Relaxed structures from a DFT study of the reaction Si-Si + NH3 → Si-NH2 + H-Si of one molecule with one Si-Si bond in hydrogenated amorphous silicon carbide (SiC:H) with 42% H (modelled as Si40C44H60)

They can include metastable forms, forms that only their symmetry keeps from distorting, and reference structures, such as a clean host or a free molecule. Many lattices were held, and may come from another functional. Learned potentials proposed many of the starting structures, and made any amorphous part.

A cell of the film with the gas or its products, at a minimum along the reaction's path (44 C, 63 H, 1 N and 40 Si atoms), relaxed in r2SCAN+rVV10:
148
Lattice="11.3069 0.6532 0.2007 0.643 11.8084 0.0345 0.1989 0.0314 11.1319" pbc="T T T"
C 4.004 2.836 0.338
Si 9.005 5.204 0.265
H 3.081 10.393 0.413
H 3.59 1.847 0.542
H 11.211 6.101 0.479
C 10.357 12.137 0.453
Si 9.123 2.098 0.711
C 7.2 2.224 0.693
H 1.676 6.113 0.654
Si 1.495 8.523 0.802
Si 5.749 5.385 0.872
H 5.468 6.854 0.872
C 10.896 9.242 0.965
Si 6.596 0.526 1.137
C 10.392 6.038 1.205
C 7.507 5.07 1.535
H 5.622 10.193 1.533
H 1.603 4.585 1.583
H 5.247 0.653 1.712
Si 4.023 4.015 1.78
C 8.251 8.186 1.765
Si 10.138 7.78 1.948
Si 10.107 10.897 1.898
H 10.75 5.396 2.016
H 3.06 0.971 2.115
Si 7.54 3.293 2.215
C 9.337 2.755 2.444
C 2.338 4.577 2.388
C 8.27 11.361 2.43
H 10.123 3.505 2.541
C 2.186 8.558 2.518
Si 7.633 6.587 2.599
H 5.087 8.987 2.65
C 5.686 9.899 2.591
H 2.855 7.714 2.712
H 2.753 9.485 2.671
H 2.387 5.551 2.882
Si 7.559 9.667 2.906
C 3.484 1.008 3.122
H 1.995 3.85 3.133
H 9.444 2.019 3.242
H 0.553 6.219 3.172
Si 4.645 2.531 3.395
H 5.374 5.867 3.416
C 6.566 2.43 3.517
H 8.753 6.366 3.566
H 5.532 7.603 3.59
C 10.936 10.665 3.643
C 6.084 6.669 3.658
C 11.079 7.586 3.683
Si 0.762 8.55 3.698
Si 4.918 11.206 3.733
H 2.633 1.186 3.803
H 11.548 11.554 3.886
Si 7.159 0.681 3.956
H 8.122 4.767 4.469
H 3.893 10.463 4.534
C 8.119 9.573 4.806
H 3.421 8.016 4.885
C 6.243 11.822 4.861
N 3.22 7.022 5.008
H 9.354 1.254 5.078
H 1.452 4.782 5.128
H 1.272 8.755 5.081
Si 9.703 10.636 5.117
C 4.555 3.045 5.173
Si 6.442 3.253 5.189
C 8.518 0.569 5.263
H 1.221 3.039 5.274
C 7.529 4.749 5.399
Si 6.723 6.42 5.379
Si 10.492 7.118 5.517
H 3.982 6.642 5.564
H 2.395 6.983 5.606
Si 8.387 7.969 5.748
C 1.557 3.934 5.817
Si 6.801 10.423 5.933
Si 4.981 1.353 5.979
H 9.554 3.275 6.064
H 2.631 0.809 6.232
H 11.601 7.802 6.241
H 5.713 9.422 6.185
Si 3.352 3.84 6.307
H 5.654 6.527 6.404
C 6.596 2.051 6.575
Si 8.87 4.455 6.674
H 3.744 5.198 6.747
C 3.511 0.59 6.854
H 10.98 9.446 6.915
C 10.269 10.275 6.902
H 4.252 11.31 6.911
H 0.826 11.672 6.913
Si 7.847 0.782 7.02
C 10.206 5.765 6.99
H 11.205 2.472 7.202
Si 0.452 4.151 7.325
H 2.741 7.975 7.437
H 3.396 3.07 7.576
C 8.406 8.093 7.62
C 7.481 11.089 7.594
H 5.553 4.228 7.726
H 3.278 0.93 7.861
Si 11.111 11.602 7.918
Si 6.483 3.099 7.999
H 7.426 7.856 8.046
Si 8.797 9.805 8.045
C 11.183 3.11 8.089
H 6.599 6.199 8.244
H 11.555 8.399 8.152
C 8.124 3.938 8.307
H 3.24 10.577 8.427
Si 9.707 6.968 8.468
C 2.82 7.875 8.529
C 9.068 0.943 8.589
H 0.636 2.041 8.566
H 3.874 7.637 8.742
H 2.413 4.205 8.825
C 1.491 4.8 8.808
H 4.652 2.133 8.939
Si 9.527 2.856 8.967
C 11.262 7.866 9.069
Si 6.523 11.869 9.129
C 5.706 1.925 9.184
Si 7.359 5.409 9.235
Si 2.425 9.614 9.186
H 5.182 11.238 9.227
Si 1.658 6.601 9.291
C 11.927 10.747 9.339
H 0.912 4.429 9.675
H 5.074 4.865 9.804
C 9.181 9.728 9.884
C 8.686 6.479 10.049
Si 10.91 9.335 10.146
H 0.906 0.751 10.188
Si 9.231 11.595 10.217
C 6.031 4.687 10.319
H 3.641 3.278 10.617
H 6.774 8.483 10.614
Si 0.957 11.235 10.569
C 9.863 3.511 10.727
C 7.416 11.521 10.701
Si 5.957 2.836 10.758
H 10.959 3.598 10.822
Si 8.228 8.274 10.879
H 7.239 10.465 10.901
C 2.38 10.059 11.04
C 2.172 6.923 11.086
H 3.277 6.913 11.091

A cell of the film with the gas or its products, at a minimum along the reaction's path (44 C, 63 H, 1 N and 40 Si atoms), relaxed in r2SCAN+rVV10:
148
Lattice="11.3069 0.6532 0.2007 0.643 11.8084 0.0345 0.1989 0.0314 11.1319" pbc="T T T"
H 3.6 1.846 0.318
C 3.928 2.898 0.369
Si 9.129 5.313 0.38
H 3.147 10.48 0.49
C 10.398 12.244 0.583
H 1.872 6.184 0.677
H 11.388 6.202 0.677
Si 9.149 2.208 0.83
C 7.209 2.337 0.804
Si 1.563 8.599 0.895
Si 5.981 5.528 0.966
H 5.593 6.967 0.993
C 10.962 9.346 1.085
Si 6.624 0.632 1.266
H 0.823 3.337 1.33
C 10.508 6.15 1.327
H 1.378 1.715 1.74
C 7.669 5.177 1.655
H 5.66 10.336 1.734
H 5.264 0.744 1.819
H 5.068 4.835 1.9
C 8.329 8.284 1.902
C 1.437 2.765 2.034
Si 3.174 3.501 1.962
Si 10.153 11.006 2.033
Si 10.216 7.887 2.063
N 2.748 5.16 2.237
H 10.798 5.514 2.171
H 3.166 0.784 2.257
Si 7.548 3.38 2.333
H 3.467 5.837 2.462
C 9.322 2.826 2.586
C 2.245 8.637 2.632
C 8.295 11.47 2.57
H 10.083 3.593 2.718
Si 7.726 6.686 2.742
H 5.181 9.018 2.745
H 2.816 9.564 2.775
C 5.751 9.947 2.758
H 2.01 5.237 2.931
H 2.92 7.803 2.855
H 0.979 2.861 3.025
Si 7.618 9.762 3.048
C 3.497 0.877 3.294
H 9.452 2.054 3.344
H 0.607 6.331 3.304
Si 4.539 2.509 3.51
H 5.498 5.873 3.534
C 6.497 2.537 3.599
H 5.527 7.628 3.639
H 8.818 6.477 3.739
C 6.138 6.736 3.755
C 11.132 7.698 3.811
Si 0.83 8.651 3.833
C 10.99 10.77 3.789
H 2.585 1.068 3.885
Si 4.955 11.158 3.972
H 11.593 11.668 4.024
Si 7.137 0.789 4.094
H 8.105 4.895 4.586
H 3.997 10.365 4.802
H 3.414 5.653 4.941
C 8.153 9.691 4.949
H 1.003 4.34 4.977
C 6.236 11.926 5.06
H 9.346 1.392 5.197
H 1.406 8.791 5.201
Si 9.73 10.761 5.248
C 4.517 3.17 5.262
Si 6.409 3.376 5.278
C 8.52 0.696 5.383
C 7.515 4.862 5.519
Si 6.707 6.542 5.508
Si 10.516 7.233 5.638
H 1.494 2.811 5.669
C 1.523 3.896 5.839
Si 3.318 4.449 5.822
Si 8.402 8.076 5.878
Si 4.94 1.522 6.128
Si 6.837 10.535 6.11
H 9.555 3.38 6.161
H 2.669 0.733 6.342
H 11.614 7.921 6.367
H 5.781 9.51 6.38
H 5.582 6.649 6.474
C 6.583 2.183 6.688
Si 8.877 4.559 6.779
H 11.024 9.579 7.022
C 10.302 10.399 7.027
H 0.855 11.789 7.04
Si 7.851 0.911 7.143
C 3.447 0.968 7.082
C 10.236 5.861 7.087
H 3.686 4.959 7.163
H 11.192 2.567 7.31
Si 0.485 4.227 7.39
H 2.7 8.111 7.447
H 3.044 1.747 7.739
C 8.445 8.203 7.749
C 7.525 11.205 7.747
H 4.24 11.872 7.703
H 5.547 4.343 7.894
Si 11.136 11.723 8.043
Si 6.488 3.22 8.125
C 11.189 3.209 8.194
H 7.468 7.97 8.184
Si 8.843 9.915 8.178
H 11.566 8.511 8.251
C 8.146 4.042 8.423
H 6.638 6.314 8.383
C 2.832 7.993 8.535
H 3.258 10.685 8.507
Si 9.749 7.067 8.578
C 9.092 1.058 8.716
H 0.643 2.128 8.662
H 3.896 7.76 8.697
H 2.516 4.331 8.79
C 1.57 4.889 8.836
H 4.67 2.213 9.055
Si 9.548 2.961 9.087
C 11.3 7.965 9.169
C 5.725 2.039 9.319
Si 1.71 6.704 9.332
Si 2.453 9.712 9.264
Si 6.567 11.982 9.274
Si 7.407 5.51 9.356
H 5.232 11.337 9.391
C 11.958 10.856 9.455
H 1.043 4.487 9.722
H 5.106 5.059 9.997
C 9.233 9.829 10.017
C 8.747 6.573 10.172
H 0.948 0.849 10.302
Si 10.963 9.43 10.264
Si 9.274 11.697 10.349
C 6.071 4.803 10.457
H 3.626 3.404 10.639
Si 1.002 11.332 10.688
C 9.919 3.606 10.842
H 6.837 8.578 10.756
C 7.465 11.622 10.835
Si 5.937 2.963 10.903
H 11.018 3.649 10.91
Si 8.294 8.375 11.011
H 7.28 10.566 11.03
C 2.246 7.04 11.112
H 3.351 7.101 11.067
C 2.435 10.146 11.133

A cell of the film after the reaction (44 C, 63 H, 1 N and 40 Si atoms), relaxed in r2SCAN+rVV10:
148
Lattice="11.3069 0.6532 0.2007 0.643 11.8084 0.0345 0.1989 0.0314 11.1319" pbc="T T T"
H 3.611 1.833 0.292
C 3.928 2.888 0.346
Si 9.125 5.319 0.362
H 3.147 10.487 0.471
C 10.398 12.251 0.565
H 1.874 6.191 0.652
H 11.388 6.2 0.666
Si 9.148 2.215 0.812
C 7.208 2.342 0.784
Si 5.973 5.538 0.947
Si 1.564 8.606 0.875
H 5.6 6.981 0.966
C 10.963 9.352 1.066
Si 6.624 0.637 1.247
H 0.796 3.312 1.34
C 10.505 6.153 1.312
C 7.662 5.183 1.637
H 1.383 1.683 1.673
H 5.661 10.345 1.716
H 5.265 0.749 1.802
Si 3.159 3.481 1.936
H 5.047 4.86 1.879
C 8.33 8.29 1.883
C 1.433 2.722 2.008
Si 10.217 7.893 2.045
Si 10.154 11.012 2.015
H 3.164 0.781 2.242
N 2.709 5.135 2.201
H 10.789 5.518 2.16
Si 7.544 3.387 2.313
H 3.409 5.812 2.478
C 9.318 2.834 2.568
C 2.246 8.642 2.612
C 8.296 11.476 2.551
H 10.079 3.6 2.702
Si 7.725 6.693 2.723
H 5.182 9.024 2.722
C 5.753 9.953 2.739
H 1.926 5.2 2.845
H 2.922 7.808 2.834
H 2.818 9.568 2.755
H 0.992 2.77 3.011
Si 7.619 9.768 3.03
C 3.496 0.876 3.279
H 9.446 2.062 3.327
H 0.612 6.34 3.293
Si 4.536 2.512 3.49
H 5.493 5.889 3.514
C 6.493 2.542 3.578
H 5.533 7.643 3.625
H 8.818 6.481 3.718
C 6.138 6.748 3.737
C 11.133 7.705 3.794
Si 0.831 8.658 3.815
C 10.991 10.777 3.77
H 2.585 1.068 3.869
Si 4.956 11.16 3.956
H 11.594 11.675 4.006
Si 7.136 0.795 4.075
H 8.105 4.9 4.567
H 4 10.365 4.787
H 3.407 5.652 4.902
C 8.154 9.697 4.93
H 1 4.336 4.953
C 6.236 11.931 5.043
H 9.346 1.399 5.178
C 4.516 3.175 5.241
H 1.408 8.798 5.182
Si 9.73 10.767 5.23
Si 6.407 3.382 5.257
C 8.52 0.703 5.364
C 7.515 4.867 5.499
Si 6.708 6.547 5.489
Si 10.516 7.241 5.62
H 1.496 2.812 5.655
C 1.521 3.899 5.818
Si 3.315 4.456 5.793
Si 8.402 8.082 5.86
Si 4.94 1.528 6.109
H 9.554 3.386 6.144
Si 6.839 10.541 6.093
H 2.67 0.737 6.326
H 11.614 7.929 6.349
H 5.783 9.515 6.363
H 5.583 6.654 6.456
C 6.582 2.19 6.667
Si 8.876 4.566 6.76
H 11.025 9.587 7.004
C 10.302 10.406 7.008
H 0.855 11.797 7.021
Si 7.851 0.918 7.124
C 3.447 0.976 7.065
H 3.685 4.978 7.129
C 10.235 5.868 7.068
H 11.192 2.574 7.295
Si 0.486 4.234 7.37
H 2.696 8.123 7.424
H 3.044 1.759 7.717
C 8.445 8.209 7.731
C 7.526 11.211 7.729
H 4.241 11.884 7.691
H 5.544 4.35 7.874
Si 11.136 11.73 8.025
Si 6.487 3.227 8.105
C 11.188 3.218 8.177
H 7.468 7.977 8.166
H 11.563 8.517 8.232
Si 8.844 9.921 8.16
C 8.144 4.051 8.404
H 6.635 6.322 8.366
C 2.831 8.003 8.512
H 3.256 10.695 8.488
H 0.641 2.138 8.647
Si 9.749 7.073 8.56
C 9.091 1.066 8.698
H 3.895 7.77 8.672
H 2.523 4.345 8.76
C 1.574 4.898 8.812
H 4.672 2.218 9.035
Si 9.547 2.969 9.069
C 11.299 7.971 9.15
Si 2.453 9.721 9.245
C 5.727 2.045 9.298
Si 7.404 5.516 9.339
Si 1.711 6.713 9.31
Si 6.568 11.988 9.255
C 11.957 10.863 9.436
H 5.233 11.344 9.372
H 1.054 4.492 9.7
H 5.102 5.062 9.977
C 9.233 9.836 9.998
C 8.745 6.579 10.154
Si 10.963 9.436 10.245
H 0.946 0.856 10.281
Si 9.274 11.704 10.33
C 6.067 4.808 10.44
H 3.622 3.391 10.616
H 6.838 8.588 10.737
Si 1.002 11.339 10.669
C 9.916 3.614 10.825
C 7.464 11.628 10.816
Si 5.936 2.967 10.883
H 11.016 3.659 10.892
H 3.353 7.111 11.045
Si 8.294 8.382 10.993
H 7.279 10.572 11.011
C 2.248 7.05 11.09
C 2.435 10.154 11.114

A cell of the film with the gas or its products, at a minimum along the reaction's path (44 C, 63 H, 1 N and 40 Si atoms), relaxed in r2SCAN+rVV10:
148
Lattice="11.2553 -0.079 0.1815 -0.0796 11.4437 -0.0946 0.1815 -0.0948 11.2771" pbc="T T T"
C 4.116 9.78 0.004
C 0.821 2.963 0.114
Si 0.418 6.77 0.08
H 6.072 7.726 0.137
Si 8.168 10.69 0.123
H 5.621 2.674 0.183
H 6.963 3.801 0.257
C 2.019 5.871 0.386
H 9.616 5.552 0.629
C 1.685 0.053 0.656
H 1.799 8.812 0.722
C 6.494 2.956 0.778
Si 7.859 1.616 0.94
H 3.295 3.558 0.915
Si 1.944 4.155 1.035
H 2.727 6.44 0.999
H 4.348 10.029 1.046
C 9.388 2.802 1.125
Si 8.837 7.925 1.219
Si 11.006 11.218 1.247
H 4.439 1.615 1.26
H 7.653 5.702 1.388
Si 11.006 2.009 1.608
C 10.709 7.617 1.597
H 6.136 3.344 1.736
H 9.032 3.647 1.729
C 8.026 9.6 1.692
H 6.966 9.342 1.842
H 11.213 8.52 1.948
C 7.855 6.549 2.054
Si 2.368 0.691 2.31
C 4.179 1.35 2.286
H 6.884 6.916 2.4
H 10.708 6.929 2.457
H 5.389 10.312 2.583
C 7.395 0.905 2.814
H 4.008 4.128 2.825
C 1.497 4.599 2.827
H 0.449 4.952 2.79
C 0.868 1.819 2.869
H 8.382 6.162 2.936
C 10.429 10.766 3.022
Si 5.555 0.292 3.094
H 2.1 5.467 3.113
Si 8.477 10.854 3.063
Si 4.281 2.825 3.471
H 8.539 3.368 3.582
H 2.106 10.026 3.83
C 2.009 11.116 3.812
H 9.675 8.103 3.86
Si 0.362 0.47 4.043
Si 7.53 2.353 3.978
Si 1.434 3.14 3.96
H 6.03 5.844 4.35
C 5.853 3.068 4.399
Si 10.145 9.419 4.362
C 2.981 2.411 4.749
H 6.967 8.154 4.657
C 5.015 0.276 4.925
C 8.626 10.347 4.887
H 9.785 4.664 5.147
Si 3.144 0.535 5.168
H 3.264 5.375 5.152
H 5.199 10.734 5.217
Si 5.708 4.721 5.268
H 0.872 8.565 5.415
Si 7.608 9.026 5.682
Si 5.849 1.746 5.76
C 7.797 1.808 5.763
Si 0.079 3.053 5.784
H 10.256 6.6 5.839
C 3.924 4.938 5.916
C 11.187 8.983 5.872
C 10.96 1.044 5.961
Si 9.103 0.43 6.088
C 9.868 4.127 6.099
H 0.193 9.968 6.248
Si 3.222 3.247 6.369
H 4.399 8.278 6.579
Si 8.246 3.417 6.654
H 3.977 5.673 6.723
H 6.244 10.914 6.682
C 6.79 4.726 6.812
H 10.134 4.88 6.849
Si 10.211 7.666 6.87
C 6.564 9.9 6.867
C 2.562 0.23 6.992
H 2.495 8.97 6.954
C 1.455 3.044 7.14
C 4.778 2.329 7.211
C 8.403 8.042 7.154
Si 1.018 1.19 7.317
H 2.779 7.171 7.533
Si 5.238 8.957 7.6
Si 7.298 6.459 7.753
C 8.805 -0.072 7.86
H 0.178 6.078 7.905
Si 2.625 10.071 7.922
H 8.628 2.916 7.996
H 7.957 0.58 8.109
Si 3.97 0.843 8.104
H 1.237 3.587 8.07
Si 5.718 3.715 8.091
Si 7.881 9.764 8.142
H 2.353 5.751 8.416
C 10.966 6.937 8.447
C 4.398 10.454 8.443
H 9.64 0.228 8.481
H 10.482 9.734 8.496
C 2.706 6.785 8.556
H 8.452 4.47 8.693
C 5.921 7.485 8.663
H 6.668 3.035 8.969
C 0.491 0.824 9.115
C 8.22 5.465 9.065
H 3.039 2.636 9.249
H 3.664 4.281 9.297
C 4.682 4.683 9.31
Si 4.437 6.53 9.327
Si 1.19 7.686 9.294
C 1.593 9.541 9.424
H 10.86 1.361 9.486
H 10.282 3.111 9.614
Si 11.249 10.418 9.57
C 3.314 1.661 9.672
Si 9.68 6.326 9.736
H 7.309 1.349 9.789
H 8.944 1.322 9.765
H 8.152 2.747 9.864
H 7.567 5.329 9.943
C 7.175 9.909 9.957
Si 5.367 10.553 10.043
N 8.142 1.781 10.189
Si 7.001 8.075 10.211
H 9.271 8.572 10.158
H 5.08 4.395 10.294
H 4.123 1.887 10.372
H 5.597 0.542 10.514
Si 1.714 1.335 10.554
C 8.798 7.695 10.596
H 2.633 5.727 10.665
H 4.356 6.899 10.75
Si 10.64 3.526 11.001
C 10.517 5.349 11.082
Si 2.441 9.831 11.121
C 10.253 10.308 11.133
H 4.49 8.609 11.196
H 10.421 9.246 11.342

A cell of the film after the reaction (44 C, 63 H, 1 N and 40 Si atoms), relaxed in r2SCAN+rVV10:
148
Lattice="11.2553 -0.079 0.1815 -0.0796 11.4437 -0.0946 0.1815 -0.0948 11.2771" pbc="T T T"
C 0.741 2.93 0.04
Si 0.395 6.735 0.018
H 6.028 7.668 0.087
H 8.397 0.485 0.184
C 1.984 5.825 0.335
H 9.565 5.553 0.503
C 1.658 0.035 0.587
H 6.905 4.546 0.691
H 1.698 8.801 0.653
H 3.201 3.501 0.904
Si 1.857 4.116 0.99
H 2.692 6.382 0.959
H 4.306 9.854 0.993
H 4.427 1.683 1.194
Si 7.621 2.314 1.234
C 9.396 2.965 1.24
H 5.5 3.629 1.224
Si 8.847 7.924 1.199
Si 10.979 11.17 1.167
Si 10.944 1.972 1.547
C 6.545 3.856 1.467
C 10.706 7.57 1.564
C 8.016 9.623 1.611
H 6.955 9.354 1.729
H -0.019 8.527 1.758
H 9.379 3.843 1.903
H 6.845 6.621 1.95
H 8.316 5.649 2.097
Si 2.336 0.693 2.236
C 4.141 1.402 2.214
C 7.909 6.659 2.192
H 6.558 4.403 2.405
H 10.679 6.858 2.405
H 5.414 10.387 2.453
C 7.351 1.031 2.709
C 0.825 1.795 2.797
C 1.406 4.576 2.778
H 0.353 4.912 2.755
H 3.925 4.161 2.851
Si 5.513 0.354 3.005
C 10.393 10.76 2.953
Si 8.454 10.918 2.956
H 1.999 5.454 3.056
H 7.995 6.935 3.246
Si 4.224 2.841 3.448
H 8.481 3.417 3.65
H 2.087 10.014 3.745
C 1.983 11.104 3.737
H 9.631 8.118 3.802
Si 1.373 3.112 3.908
Si 0.33 0.45 3.979
Si 7.474 2.39 4.012
H 5.971 5.82 4.332
Si 10.077 9.438 4.3
C 5.786 3.055 4.401
H 6.893 8.177 4.595
C 2.923 2.39 4.706
C 4.986 0.267 4.844
C 8.554 10.384 4.808
Si 3.109 0.514 5.107
H 9.739 4.638 5.113
H 5.173 10.714 5.106
H 3.219 5.374 5.16
Si 5.654 4.702 5.264
H 0.809 8.574 5.313
Si 7.553 9.04 5.613
Si 5.792 1.719 5.738
C 7.739 1.79 5.759
H 10.222 6.593 5.774
C 11.131 8.992 5.798
C 10.914 1.011 5.909
Si 11.289 2.941 5.923
C 3.875 4.91 5.911
Si 9.047 0.428 6.078
C 9.832 4.102 6.064
H 0.154 9.967 6.179
Si 3.169 3.214 6.336
H 4.38 8.216 6.532
H 6.163 10.89 6.647
Si 8.222 3.392 6.654
H 3.932 5.619 6.739
C 6.761 4.696 6.78
H 10.11 4.854 6.811
Si 10.174 7.665 6.799
C 6.512 9.883 6.816
C 2.529 0.188 6.932
H 2.468 8.915 6.87
C 1.405 3.006 7.098
C 8.362 8.04 7.08
C 4.716 2.295 7.176
Si 0.977 1.148 7.264
H 2.768 7.053 7.489
Si 5.204 8.911 7.554
Si 7.268 6.426 7.693
H 0.129 6.065 7.825
Si 2.606 10.016 7.841
C 8.734 -0.05 7.873
H 8.624 2.88 7.991
H 1.182 3.538 8.033
Si 3.931 0.797 8.067
Si 5.727 3.633 8.057
Si 7.83 9.755 8.086
H 7.884 0.597 8.158
H 2.324 5.655 8.405
C 10.942 6.935 8.374
H 10.463 9.706 8.398
C 4.361 10.403 8.396
H 9.549 0.242 8.523
C 2.691 6.689 8.521
C 5.888 7.434 8.614
H 8.445 4.442 8.653
H 6.748 2.869 8.794
C 8.209 5.448 8.994
C 0.449 0.778 9.059
H 3.007 2.607 9.18
Si 1.181 7.639 9.228
Si 4.428 6.447 9.286
C 1.591 9.488 9.338
H 10.789 1.271 9.437
C 4.8 4.616 9.352
Si 11.255 10.357 9.474
C 3.269 1.635 9.621
H 3.845 4.128 9.566
H 9.993 2.942 9.713
Si 9.661 6.312 9.66
H 7.572 5.31 9.882
C 7.14 9.837 9.901
Si 5.303 10.472 10.021
H 9.237 8.507 10.107
H 7.528 1.322 10.233
Si 6.957 8.005 10.159
H 4.081 1.848 10.324
H 5.376 4.49 10.282
H 5.446 0.426 10.549
Si 1.661 1.313 10.484
H 6.564 2.637 10.564
H 2.609 5.672 10.62
C 8.759 7.645 10.573
H 4.337 6.811 10.708
N 7.155 1.917 10.955
Si 10.538 3.505 10.976
C 10.495 5.332 10.986
H 4.364 8.464 11.104
Si 2.398 9.794 11.054
C 10.326 10.137 11.058
C 4.24 9.546 11.223
Si 8.45 10.373 11.221
H 10.596 9.096 11.263

A cell of the film with the gas or its products, at a minimum along the reaction's path (44 C, 63 H, 1 N and 40 Si atoms), relaxed in r2SCAN+rVV10:
148
Lattice="11.3069 0.6532 0.2007 0.643 11.8084 0.0345 0.1989 0.0314 11.1319" pbc="T T T"
Si 8.92 5.192 0.413
C 3.969 2.778 0.462
H 3.041 10.292 0.476
H 11.123 6.095 0.611
C 10.299 12.106 0.613
H 3.577 1.781 0.673
H 1.666 6.014 0.716
C 7.15 2.204 0.836
Si 9.072 2.076 0.862
Si 1.438 8.44 0.923
Si 5.66 5.374 1.018
H 5.36 6.838 1.027
C 10.837 9.202 1.12
Si 6.534 0.513 1.297
C 10.315 6.02 1.349
H 1.521 4.291 1.478
C 7.421 5.062 1.681
H 5.542 10.193 1.712
H 5.196 0.652 1.894
Si 3.936 3.975 1.881
C 8.212 8.172 1.97
H 10.688 5.363 2.142
Si 10.079 7.75 2.123
Si 10.051 10.868 2.069
H 2.981 0.979 2.256
C 2.171 4.428 2.345
Si 7.483 3.285 2.352
C 9.28 2.749 2.591
C 8.205 11.352 2.597
H 10.069 3.498 2.683
H 2.064 5.441 2.732
C 2.133 8.456 2.652
Si 7.56 6.569 2.763
H 5.012 8.996 2.843
H 2.73 9.364 2.804
C 5.613 9.905 2.771
H 2.791 7.599 2.85
H 1.83 3.733 3.12
Si 7.488 9.664 3.082
C 3.411 1.02 3.26
H 9.378 2.023 3.399
H 0.47 6.148 3.36
Si 4.59 2.532 3.511
H 5.322 5.804 3.552
C 6.506 2.435 3.654
H 8.672 6.315 3.727
H 5.398 7.554 3.68
C 5.987 6.646 3.788
C 11.015 7.542 3.849
C 10.886 10.614 3.827
H 2.564 1.217 3.941
Si 0.723 8.486 3.863
Si 4.824 11.221 3.899
Si 7.071 0.686 4.121
H 11.494 11.507 4.069
H 8.024 4.839 4.628
H 3.782 10.492 4.688
H 3.25 5.531 4.846
H 0.892 4.171 5.02
C 8.017 9.592 4.978
C 6.121 11.87 5.043
H 9.265 1.26 5.229
H 1.313 8.63 5.224
C 4.47 3.132 5.269
Si 6.366 3.294 5.309
Si 9.619 10.626 5.287
C 8.438 0.566 5.417
Si 6.578 6.446 5.533
C 7.43 4.791 5.556
H 1.438 2.677 5.741
Si 10.386 7.116 5.669
Si 3.216 4.38 5.801
C 1.436 3.766 5.885
Si 8.273 7.97 5.895
Si 4.853 1.463 6.125
Si 6.694 10.459 6.096
H 9.434 3.276 6.185
H 2.563 0.717 6.328
H 5.6 9.459 6.314
H 11.457 7.839 6.403
H 5.461 6.546 6.512
C 6.505 2.088 6.695
Si 8.78 4.464 6.811
C 3.346 0.919 7.072
H 3.581 4.972 7.111
C 10.14 5.747 7.125
H 10.877 9.441 7.093
C 10.162 10.266 7.073
Si 7.744 0.796 7.164
H 11.049 2.44 7.333
H 12.035 12.305 7.283
Si 0.38 4.093 7.424
H 2.337 7.903 7.446
H 2.962 1.692 7.747
C 7.386 11.104 7.747
H 4.119 11.808 7.676
C 8.333 8.07 7.762
H 5.436 4.234 7.879
Si 6.394 3.126 8.125
Si 10.998 11.593 8.078
C 11.062 3.08 8.219
H 7.362 7.838 8.196
Si 8.679 9.788 8.211
H 11.427 8.347 8.312
H 5.038 9.183 8.329
C 8.037 3.952 8.446
H 6.5 6.194 8.399
C 2.598 7.806 8.514
H 3.106 10.501 8.482
Si 9.612 6.94 8.616
H 3.657 7.542 8.554
H 0.515 1.986 8.68
C 8.965 0.939 8.75
H 2.439 4.23 8.785
C 1.463 4.727 8.876
H 4.602 2.12 9.104
Si 9.422 2.849 9.118
C 11.148 7.815 9.234
N 5.553 8.955 9.179
C 5.668 1.938 9.312
H 5.56 7.937 9.262
Si 2.291 9.536 9.253
Si 6.447 11.884 9.28
Si 7.272 5.407 9.388
Si 1.543 6.53 9.385
H 5.052 11.4 9.396
C 11.813 10.711 9.483
H 0.982 4.265 9.758
H 4.994 4.826 9.955
H 5.003 9.303 9.964
C 9.081 9.702 10.056
C 8.591 6.47 10.208
H 0.861 0.686 10.332
Si 10.811 9.294 10.305
Si 9.141 11.573 10.381
C 5.955 4.676 10.471
H 3.597 3.201 10.738
Si 0.893 11.177 10.711
Si 5.918 2.82 10.895
C 9.783 3.5 10.873
H 10.879 3.604 10.942
C 7.32 11.51 10.86
H 6.71 8.442 11.036
H 7.131 10.451 11.041
H 3.221 6.878 11.131
Si 8.165 8.259 11.097
C 2.322 9.962 11.128
C 2.115 6.856 11.165
